Relaxed structures from a DFT study of SiH3(NEt2) adsorbed on β-Si3N4(0001) with 6.0 NH2 and 6.0 NH per nm²

They can include metastable forms and reference structures, such as a clean host or a free molecule. Learned potentials proposed many of the starting structures, and made any amorphous part.

A slab (C4H58N70Si46), relaxed in r2SCAN+rVV10 with the first 60 atoms held:
178
Lattice="13.1581 0 0 -6.5791 11.3953 0 0 0 30" pbc="T T F"
H 10.907 0.976 5
H 6.859 1.361 5
H 1.971 1.461 5
H 4.328 4.775 5
H 0.28 5.159 5
H 8.55 5.26 5
H -2.251 8.573 5
H 6.859 8.957 5
H 1.971 9.058 5
H 4.546 1.866 5.36
H -0.657 2.727 5.36
H 9.268 3.005 5.359
H -2.033 5.664 5.36
H 5.922 6.525 5.36
H 2.689 6.803 5.359
H 4.546 9.463 5.36
H -0.657 10.323 5.36
H -3.89 10.602 5.359
N 8.772 0 6.197
Si 10.487 0.212 6.197
Si 7.731 1.379 6.197
Si 1.52 2.207 6.197
N -0.203 2.392 6.197
N 4.609 2.426 6.197
N 8.752 2.779 6.197
N 2.193 3.798 6.197
Si 3.908 4.011 6.197
Si 1.152 5.177 6.197
Si 8.099 6.006 6.197
N -1.97 6.225 6.197
N 6.376 6.191 6.197
N 2.173 6.577 6.197
N -4.386 7.597 6.197
Si -2.672 7.809 6.197
Si 7.731 8.975 6.197
Si 1.52 9.804 6.197
N -0.203 9.989 6.197
N 4.609 10.023 6.197
N -4.406 10.375 6.197
N 4.386 0 7.649
N 10.985 1.02 7.649
N 1.97 1.372 7.649
N 6.782 1.406 7.649
Si 5.059 1.591 7.649
Si -1.152 2.42 7.649
Si 9.251 3.586 7.649
N -2.193 3.799 7.649
N 4.406 4.818 7.649
N 0.203 5.205 7.649
N 8.549 5.171 7.649
Si -1.52 5.389 7.649
Si 5.427 6.218 7.649
Si 2.672 7.384 7.649
N 4.386 7.597 7.649
N -2.173 8.617 7.649
N 1.97 8.969 7.649
N 6.782 9.003 7.649
Si 5.059 9.188 7.649
Si -1.152 10.017 7.649
Si -3.908 11.183 7.649
N 8.772 0 9.132
Si 10.493 0.2 9.102
Si 7.738 1.39 9.102
Si 1.506 2.208 9.103
N -0.22 2.392 9.096
N 4.617 2.413 9.096
N 8.761 2.792 9.095
N 2.193 3.798 9.131
Si 3.914 3.998 9.102
Si 1.159 5.189 9.102
Si 8.085 6.006 9.101
N -1.961 6.211 9.095
N 6.36 6.189 9.094
N 2.18 6.59 9.094
N -4.386 7.597 9.129
Si -2.665 7.797 9.102
Si 7.738 8.988 9.102
Si 1.505 9.805 9.102
N -0.219 9.989 9.095
N 4.617 10.01 9.094
N -4.399 10.39 9.096
N 4.385 0 10.65
N 10.991 1.002 10.558
N 1.95 1.377 10.559
N 6.796 1.419 10.557
Si 5.076 1.587 10.557
Si -1.164 2.409 10.558
Si 9.245 3.602 10.557
N 4.411 4.8 10.557
N 0.217 5.219 10.557
N 8.53 5.174 10.555
Si -1.504 5.387 10.558
Si 5.415 6.206 10.555
Si 2.669 7.401 10.554
N 4.386 7.596 10.644
N -2.169 8.6 10.555
N 1.951 8.972 10.556
N 6.795 9.018 10.556
Si 5.076 9.182 10.554
Si -1.164 10.005 10.556
Si -3.913 11.199 10.558
N -2.194 3.799 10.652
N -0.158 2.424 11.942
N 4.564 2.452 11.94
N 8.756 2.721 11.939
N 6.419 6.221 11.936
N -2.016 6.253 11.94
N 2.18 6.524 11.936
N -0.159 10.013 11.938
N 4.561 10.043 11.936
N -4.408 10.325 11.941
Si 10.475 0.219 12.016
Si 7.724 1.359 12.02
Si 1.537 2.21 12.023
Si 3.9 4.025 12.021
Si 1.15 5.164 12.017
Si 8.114 6.011 12.015
Si -2.683 7.827 12.02
Si 7.722 8.961 12.021
Si 1.535 9.802 12.02
N 2.194 3.799 12.186
N -4.387 7.599 12.176
N 2.192 11.391 12.184
H 4.153 1.819 12.624
H 9.512 2.677 12.62
H -0.498 3.104 12.621
H -2.443 5.621 12.617
H 2.937 6.48 12.618
H 6.081 6.898 12.618
H 4.147 9.409 12.619
H -3.652 10.279 12.624
H -0.504 10.683 12.624
N 10.928 1.111 13.428
N 6.726 1.289 13.43
N 2.094 1.381 13.433
N 4.341 4.926 13.429
N 0.15 5.115 13.429
N 8.67 5.175 13.417
N -2.25 8.727 13.43
N 6.726 8.883 13.431
N 2.096 8.97 13.428
H 11.915 1.307 13.531
H 8.355 4.223 13.539
H 1.787 0.429 13.572
H 6.066 2.038 13.583
H 5.321 5.131 13.562
H -0.49 5.888 13.551
H 1.784 8.019 13.562
H -1.271 8.92 13.58
H 6.063 9.629 13.581
H 10.542 0.735 14.285
H 7.207 1.034 14.28
H 2.046 1.918 14.287
H 3.911 4.603 14.285
H 0.653 4.918 14.284
H 8.598 5.699 14.278
H -2.698 8.403 14.276
H 7.224 8.648 14.279
H 2.027 9.505 14.284
H -1.998 4.519 14.784
H 10.176 3.126 15.088
H -0.58 2.603 15.425
H 7.983 3.051 15.6
C 10.824 3.857 15.583
H -3.944 7.1 15.827
C -1.128 3.155 16.194
H -1.62 6.722 16.221
H 7.278 4.529 16.255
C 7.774 3.594 16.525
H -0.45 3.885 16.641
N 10.055 4.619 16.566
Si -2.977 6.316 16.671
H 11.736 2.45 16.974
H 7.076 2.994 17.114
C 9.056 3.864 17.309
H 9.497 2.912 17.63
H -3.232 6.741 18.072
H 8.814 4.411 18.226

A slab (C4H58N70Si46), relaxed in r2SCAN+rVV10 with the first 60 atoms held:
178
Lattice="13.1581 0 0 -6.5791 11.3953 0 0 0 30" pbc="T T F"
H 10.907 0.976 5
H 6.859 1.361 5
H 1.971 1.461 5
H 4.328 4.775 5
H 0.28 5.159 5
H 8.55 5.26 5
H -2.251 8.573 5
H 6.859 8.957 5
H 1.971 9.058 5
H 4.546 1.866 5.36
H -0.657 2.727 5.36
H 9.268 3.005 5.359
H -2.033 5.664 5.36
H 5.922 6.525 5.36
H 2.689 6.803 5.359
H 4.546 9.463 5.36
H -0.657 10.323 5.36
H -3.89 10.602 5.359
N 8.772 0 6.197
Si 10.487 0.212 6.197
Si 7.731 1.379 6.197
Si 1.52 2.207 6.197
N -0.203 2.392 6.197
N 4.609 2.426 6.197
N 8.752 2.779 6.197
N 2.193 3.798 6.197
Si 3.908 4.011 6.197
Si 1.152 5.177 6.197
Si 8.099 6.006 6.197
N -1.97 6.225 6.197
N 6.376 6.191 6.197
N 2.173 6.577 6.197
N -4.386 7.597 6.197
Si -2.672 7.809 6.197
Si 7.731 8.975 6.197
Si 1.52 9.804 6.197
N -0.203 9.989 6.197
N 4.609 10.023 6.197
N -4.406 10.375 6.197
N 4.386 0 7.649
N 10.985 1.02 7.649
N 1.97 1.372 7.649
N 6.782 1.406 7.649
Si 5.059 1.591 7.649
Si -1.152 2.42 7.649
Si 9.251 3.586 7.649
N -2.193 3.799 7.649
N 4.406 4.818 7.649
N 0.203 5.205 7.649
N 8.549 5.171 7.649
Si -1.52 5.389 7.649
Si 5.427 6.218 7.649
Si 2.672 7.384 7.649
N 4.386 7.597 7.649
N -2.173 8.617 7.649
N 1.97 8.969 7.649
N 6.782 9.003 7.649
Si 5.059 9.188 7.649
Si -1.152 10.017 7.649
Si -3.908 11.183 7.649
N 8.772 0 9.131
Si 10.493 0.2 9.102
Si 7.738 1.39 9.102
Si 1.506 2.208 9.102
N -0.219 2.392 9.095
N 4.618 2.413 9.095
N 8.76 2.792 9.094
N 2.193 3.798 9.132
Si 3.914 3.999 9.102
Si 1.159 5.189 9.102
Si 8.085 6.007 9.102
N -1.962 6.211 9.095
N 6.36 6.191 9.095
N 2.181 6.59 9.094
N -4.386 7.597 9.131
Si -2.664 7.797 9.102
Si 7.738 8.987 9.101
Si 1.505 9.804 9.102
N -0.219 9.989 9.094
N 4.618 10.01 9.096
N -4.399 10.389 9.095
N 4.386 0.001 10.648
N 10.99 1.002 10.556
N 1.952 1.375 10.557
N 6.795 1.419 10.556
Si 5.076 1.587 10.557
Si -1.163 2.407 10.557
Si 9.245 3.601 10.556
N 10.964 3.797 10.65
N 4.412 4.802 10.557
N 0.216 5.215 10.556
N 8.532 5.175 10.556
Si -1.504 5.384 10.556
Si 5.416 6.208 10.557
Si 2.667 7.401 10.555
N -2.167 8.599 10.557
N 1.951 8.973 10.555
N 6.796 9.017 10.556
Si 5.076 9.187 10.559
Si -1.162 10.006 10.556
Si -3.911 11.198 10.556
N 4.387 7.599 10.652
N -0.156 2.418 11.938
N 4.565 2.453 11.939
N 8.748 2.727 11.938
N -2.014 6.249 11.939
N 6.423 6.219 11.939
N 2.181 6.512 11.931
N -0.158 10.021 11.937
N 4.567 10.053 11.944
N -4.402 10.32 11.938
Si 10.476 0.231 12.021
Si 7.722 1.362 12.021
Si 1.538 2.206 12.02
Si 3.898 4.024 12.018
Si 1.145 5.156 12.018
Si 8.118 6.006 12.019
Si -2.677 7.822 12.02
Si 7.729 8.957 12.015
Si 1.537 9.806 12.021
N 8.773 0.001 12.186
N 2.195 3.795 12.186
N -4.382 7.595 12.184
H 4.151 1.819 12.623
H 9.507 2.684 12.617
H -0.498 3.091 12.623
H -2.43 5.616 12.622
H 2.938 6.467 12.612
H 6.084 6.895 12.621
H 4.133 9.418 12.614
H -3.644 10.274 12.618
H -0.497 10.697 12.62
N 10.906 1.144 13.422
N 6.724 1.288 13.43
N 2.098 1.374 13.429
N 4.341 4.926 13.431
N 0.148 5.094 13.43
N 8.677 5.175 13.428
N -2.237 8.724 13.428
N 2.096 8.946 13.4
N 6.727 8.888 13.425
H 1.799 7.986 13.49
H 6.064 9.641 13.548
H 1.788 0.421 13.56
H 11.878 1.353 13.596
H 6.061 2.033 13.581
H 8.364 4.224 13.564
H 5.326 5.117 13.556
H -0.517 5.843 13.558
H -1.258 8.934 13.56
H 10.398 0.928 14.266
H 7.211 1.038 14.279
H 2.03 1.908 14.284
H 3.924 4.574 14.282
H 0.655 4.901 14.284
H 8.618 5.711 14.282
H -2.664 8.399 14.284
H 7.232 8.694 14.278
H 2.093 9.416 14.295
H 4.236 10.241 15.056
H 4.561 8.547 15.301
H 3.092 6.839 15.35
H 1.409 7.204 15.743
C 4.334 9.476 15.834
H 8.828 0.306 15.871
C 2.381 6.953 16.172
H 6.417 9.945 16.211
N 3.045 9.329 16.507
H 2.295 5.99 16.682
C 5.481 9.85 16.767
Si 2.128 10.7 16.968
H 0.713 10.288 17.14
C 2.827 8.034 17.151
H 5.287 10.807 17.257
H 5.627 9.099 17.546
H 3.742 7.716 17.667
H 2.068 8.148 17.931
H 2.544 11.385 18.229

A slab (C4H58N70Si46), relaxed in r2SCAN+rVV10 with the first 60 atoms held:
178
Lattice="13.1581 0 0 -6.5791 11.3953 0 0 0 30" pbc="T T F"
H 10.907 0.976 5
H 6.859 1.361 5
H 1.971 1.461 5
H 4.328 4.775 5
H 0.28 5.159 5
H 8.55 5.26 5
H -2.251 8.573 5
H 6.859 8.957 5
H 1.971 9.058 5
H 4.546 1.866 5.36
H -0.657 2.727 5.36
H 9.268 3.005 5.359
H -2.033 5.664 5.36
H 5.922 6.525 5.36
H 2.689 6.803 5.359
H 4.546 9.463 5.36
H -0.657 10.323 5.36
H -3.89 10.602 5.359
N 8.772 0 6.197
Si 10.487 0.212 6.197
Si 7.731 1.379 6.197
Si 1.52 2.207 6.197
N -0.203 2.392 6.197
N 4.609 2.426 6.197
N 8.752 2.779 6.197
N 2.193 3.798 6.197
Si 3.908 4.011 6.197
Si 1.152 5.177 6.197
Si 8.099 6.006 6.197
N -1.97 6.225 6.197
N 6.376 6.191 6.197
N 2.173 6.577 6.197
N -4.386 7.597 6.197
Si -2.672 7.809 6.197
Si 7.731 8.975 6.197
Si 1.52 9.804 6.197
N -0.203 9.989 6.197
N 4.609 10.023 6.197
N -4.406 10.375 6.197
N 4.386 0 7.649
N 10.985 1.02 7.649
N 1.97 1.372 7.649
N 6.782 1.406 7.649
Si 5.059 1.591 7.649
Si -1.152 2.42 7.649
Si 9.251 3.586 7.649
N -2.193 3.799 7.649
N 4.406 4.818 7.649
N 0.203 5.205 7.649
N 8.549 5.171 7.649
Si -1.52 5.389 7.649
Si 5.427 6.218 7.649
Si 2.672 7.384 7.649
N 4.386 7.597 7.649
N -2.173 8.617 7.649
N 1.97 8.969 7.649
N 6.782 9.003 7.649
Si 5.059 9.188 7.649
Si -1.152 10.017 7.649
Si -3.908 11.183 7.649
N 8.772 0 9.132
Si 10.493 0.2 9.102
Si 7.738 1.39 9.102
Si 1.505 2.207 9.102
N -0.22 2.392 9.094
N 4.617 2.412 9.096
N 8.759 2.792 9.094
N 2.193 3.798 9.131
Si 3.913 3.998 9.103
Si 1.159 5.189 9.102
Si 8.085 6.006 9.102
N -1.961 6.212 9.095
N 6.36 6.189 9.095
N 2.181 6.591 9.095
N -4.386 7.596 9.132
Si -2.664 7.797 9.102
Si 7.739 8.987 9.101
Si 1.506 9.804 9.103
N -0.22 9.989 9.096
N 4.617 10.009 9.095
N -4.398 10.389 9.095
N 10.991 1.002 10.557
N 1.948 1.376 10.556
N 6.795 1.419 10.557
Si 5.075 1.587 10.558
Si -1.164 2.409 10.555
Si 9.247 3.601 10.555
N -2.193 3.799 10.646
N 4.411 4.799 10.557
N 0.217 5.219 10.557
N 8.531 5.173 10.556
Si -1.502 5.385 10.556
Si 5.415 6.205 10.557
Si 2.666 7.399 10.557
N 4.385 7.595 10.65
N -2.168 8.599 10.558
N 1.952 8.973 10.558
N 6.794 9.013 10.554
Si 5.075 9.182 10.556
Si -1.163 10.005 10.558
Si -3.914 11.199 10.556
N 4.385 0 10.653
N -0.16 2.424 11.936
N 4.562 2.451 11.941
N 8.758 2.723 11.937
N -2.016 6.248 11.939
N 6.421 6.213 11.939
N 2.173 6.524 11.94
N -0.157 10.017 11.941
N 4.566 10.048 11.938
N -4.404 10.312 11.934
Si 10.48 0.226 12.02
Si 7.728 1.362 12.017
Si 1.534 2.212 12.019
Si 3.897 4.025 12.022
Si 1.144 5.161 12.022
Si 8.115 6.002 12.02
Si -2.682 7.819 12.017
Si 7.722 8.952 12.016
Si 1.538 9.805 12.022
N 2.193 3.799 12.183
N 8.772 7.591 12.185
N 2.196 11.394 12.184
H 4.13 1.817 12.614
H 9.515 2.679 12.618
H -0.5 3.1 12.619
H -2.43 5.615 12.621
H 2.927 6.483 12.624
H 6.078 6.886 12.623
H 4.154 9.415 12.624
H -3.642 10.259 12.61
H -0.493 10.697 12.622
N 10.923 1.126 13.429
N 6.728 1.3 13.427
N 2.09 1.36 13.404
N 4.336 4.923 13.432
N 0.144 5.088 13.429
N 8.677 5.171 13.428
N -2.243 8.72 13.43
N 6.722 8.881 13.425
N 2.097 8.975 13.431
H 1.793 0.402 13.512
H 6.053 2.044 13.537
H 11.902 1.337 13.556
H 8.367 4.219 13.562
H 5.315 5.122 13.575
H -0.519 5.834 13.576
H 1.783 8.026 13.573
H -1.261 8.919 13.56
H 6.068 9.635 13.579
H 10.498 0.801 14.286
H 7.235 1.132 14.285
H 2.119 1.84 14.293
H 3.892 4.608 14.284
H 0.631 4.847 14.281
H 8.616 5.705 14.284
H -2.659 8.368 14.281
H 7.212 8.633 14.273
H 2.049 9.514 14.284
H 4.152 0.008 14.595
H -4.301 10.297 15.118
C 4.332 0.279 15.641
H 4.819 1.258 15.627
H 0.351 0.381 15.719
H -0.393 10.569 15.694
C -4.42 10.664 16.146
H 6.659 10.106 16.24
N 3.037 0.423 16.305
H -1.771 9.659 16.305
C -1.315 10.65 16.278
C -5.883 10.992 16.396
H -4.121 9.834 16.806
H -1.055 10.932 17.301
H -6.055 11.329 17.422
H 1.586 2.328 17.468
H 3.999 2.458 17.543
Si 2.838 1.536 17.601
H 2.791 0.908 18.956

A slab (C4H58N70Si46), relaxed in r2SCAN+rVV10 with the first 60 atoms held:
178
Lattice="13.1581 0 0 -6.5791 11.3953 0 0 0 30" pbc="T T F"
H 10.907 0.976 5
H 6.859 1.361 5
H 1.971 1.461 5
H 4.328 4.775 5
H 0.28 5.159 5
H 8.55 5.26 5
H -2.251 8.573 5
H 6.859 8.957 5
H 1.971 9.058 5
H 4.546 1.866 5.36
H -0.657 2.727 5.36
H 9.268 3.005 5.359
H -2.033 5.664 5.36
H 5.922 6.525 5.36
H 2.689 6.803 5.359
H 4.546 9.463 5.36
H -0.657 10.323 5.36
H -3.89 10.602 5.359
N 8.772 0 6.197
Si 10.487 0.212 6.197
Si 7.731 1.379 6.197
Si 1.52 2.207 6.197
N -0.203 2.392 6.197
N 4.609 2.426 6.197
N 8.752 2.779 6.197
N 2.193 3.798 6.197
Si 3.908 4.011 6.197
Si 1.152 5.177 6.197
Si 8.099 6.006 6.197
N -1.97 6.225 6.197
N 6.376 6.191 6.197
N 2.173 6.577 6.197
N -4.386 7.597 6.197
Si -2.672 7.809 6.197
Si 7.731 8.975 6.197
Si 1.52 9.804 6.197
N -0.203 9.989 6.197
N 4.609 10.023 6.197
N -4.406 10.375 6.197
N 4.386 0 7.649
N 10.985 1.02 7.649
N 1.97 1.372 7.649
N 6.782 1.406 7.649
Si 5.059 1.591 7.649
Si -1.152 2.42 7.649
Si 9.251 3.586 7.649
N -2.193 3.799 7.649
N 4.406 4.818 7.649
N 0.203 5.205 7.649
N 8.549 5.171 7.649
Si -1.52 5.389 7.649
Si 5.427 6.218 7.649
Si 2.672 7.384 7.649
N 4.386 7.597 7.649
N -2.173 8.617 7.649
N 1.97 8.969 7.649
N 6.782 9.003 7.649
Si 5.059 9.188 7.649
Si -1.152 10.017 7.649
Si -3.908 11.183 7.649
N 8.772 0 9.132
Si 10.493 0.201 9.102
Si 7.738 1.39 9.102
Si 1.506 2.208 9.102
N -0.219 2.392 9.095
N 4.617 2.413 9.095
N 8.76 2.792 9.095
N 2.193 3.799 9.131
Si 3.914 3.999 9.102
Si 1.159 5.19 9.102
Si 8.085 6.006 9.102
N -1.962 6.211 9.094
N 6.36 6.191 9.095
N 2.182 6.591 9.095
N -4.386 7.597 9.132
Si -2.665 7.797 9.102
Si 7.738 8.987 9.102
Si 1.506 9.804 9.102
N -0.219 9.988 9.095
N 4.617 10.01 9.095
N -4.399 10.389 9.095
N 4.385 -0.001 10.648
N 10.99 1.003 10.557
N 1.952 1.377 10.556
N 6.795 1.419 10.556
Si 5.075 1.586 10.556
Si -1.162 2.408 10.557
Si 9.247 3.602 10.557
N -2.192 3.799 10.65
N 4.412 4.8 10.557
N 0.217 5.221 10.556
N 8.53 5.175 10.557
Si -1.503 5.386 10.556
Si 5.415 6.207 10.556
Si 2.667 7.399 10.557
N 4.386 7.597 10.649
N -2.169 8.6 10.557
N 1.952 8.973 10.557
N 6.794 9.017 10.557
Si 5.074 9.184 10.557
Si -1.164 10.005 10.556
Si -3.913 11.199 10.556
N -0.157 2.418 11.939
N 4.562 2.448 11.938
N 8.753 2.725 11.939
N 6.421 6.22 11.939
N -2.029 6.25 11.934
N 2.179 6.521 11.94
N -0.159 10.018 11.938
N 4.56 10.05 11.939
N -4.407 10.323 11.938
Si 10.476 0.228 12.02
Si 7.723 1.364 12.02
Si 1.538 2.207 12.021
Si 3.899 4.022 12.019
Si 1.146 5.158 12.021
Si 8.115 6.009 12.019
Si -2.685 7.825 12.019
Si 7.721 8.962 12.02
Si 1.536 9.808 12.017
N 8.771 0.001 12.185
N 2.196 3.796 12.183
N 8.769 7.599 12.187
H 4.141 1.815 12.618
H 9.51 2.68 12.621
H -0.489 3.109 12.612
H -2.455 5.617 12.609
H 2.94 6.472 12.617
H 6.081 6.898 12.62
H 4.146 9.417 12.622
H -3.654 10.287 12.624
H -0.498 10.697 12.62
N 10.918 1.132 13.429
N 6.722 1.294 13.428
N 2.1 1.379 13.429
N 4.348 4.917 13.43
N 0.123 5.092 13.399
N 8.678 5.176 13.425
N -2.241 8.722 13.429
N 6.72 8.893 13.429
N 2.091 8.973 13.428
H 5.331 5.123 13.544
H -0.577 5.813 13.491
H 1.778 0.434 13.58
H 11.899 1.337 13.554
H 6.05 2.037 13.558
H 8.365 4.226 13.564
H 1.778 8.021 13.55
H -1.262 8.93 13.568
H 6.055 9.642 13.563
H 10.498 0.795 14.284
H 7.22 1.09 14.283
H 2.064 1.926 14.278
H 3.949 4.55 14.284
H 0.521 4.844 14.296
H 8.631 5.713 14.28
H -2.687 8.419 14.283
H 7.216 8.679 14.283
H 2.001 9.506 14.282
H 2.458 6.169 15.075
H -1.89 4.446 15.179
H -1.886 6.158 15.602
H 2.556 3.645 15.795
H 0.21 6.933 15.827
C -1.981 5.148 16.008
H 2.563 7.636 16.04
C 2.303 6.578 16.074
H 10.174 5.054 16.43
C 0.867 6.41 16.533
N 0.444 5.013 16.629
H 3.008 6.095 16.757
H 0.752 2.475 16.888
Si 1.552 3.724 16.891
C -0.941 4.868 17.086
H -1.083 3.848 17.453
H 0.731 6.902 17.511
H -1.107 5.534 17.946
H 2.325 3.784 18.168

The free adsorbate (C4H13NSi), relaxed in r2SCAN+rVV10:
19
C4H13NSi
Si 0.102 2.109 0.15
H -0.792 2.72 -0.882
H 1.469 2.621 -0.12
H -0.384 2.56 1.478
C 2.017 -1.183 -0.288
C 0.897 -0.324 -0.862
N 0.152 0.397 0.165
C -0.843 -0.385 0.888
C -2.15 -0.592 0.128
H 2.541 -1.717 -1.083
H 1.631 -1.925 0.412
H 2.736 -0.559 0.245
H 1.326 0.402 -1.559
H 0.219 -0.947 -1.461
H -1.051 0.117 1.838
H -0.409 -1.357 1.148
H -1.981 -1.09 -0.828
H -2.842 -1.209 0.706
H -2.636 0.365 -0.073
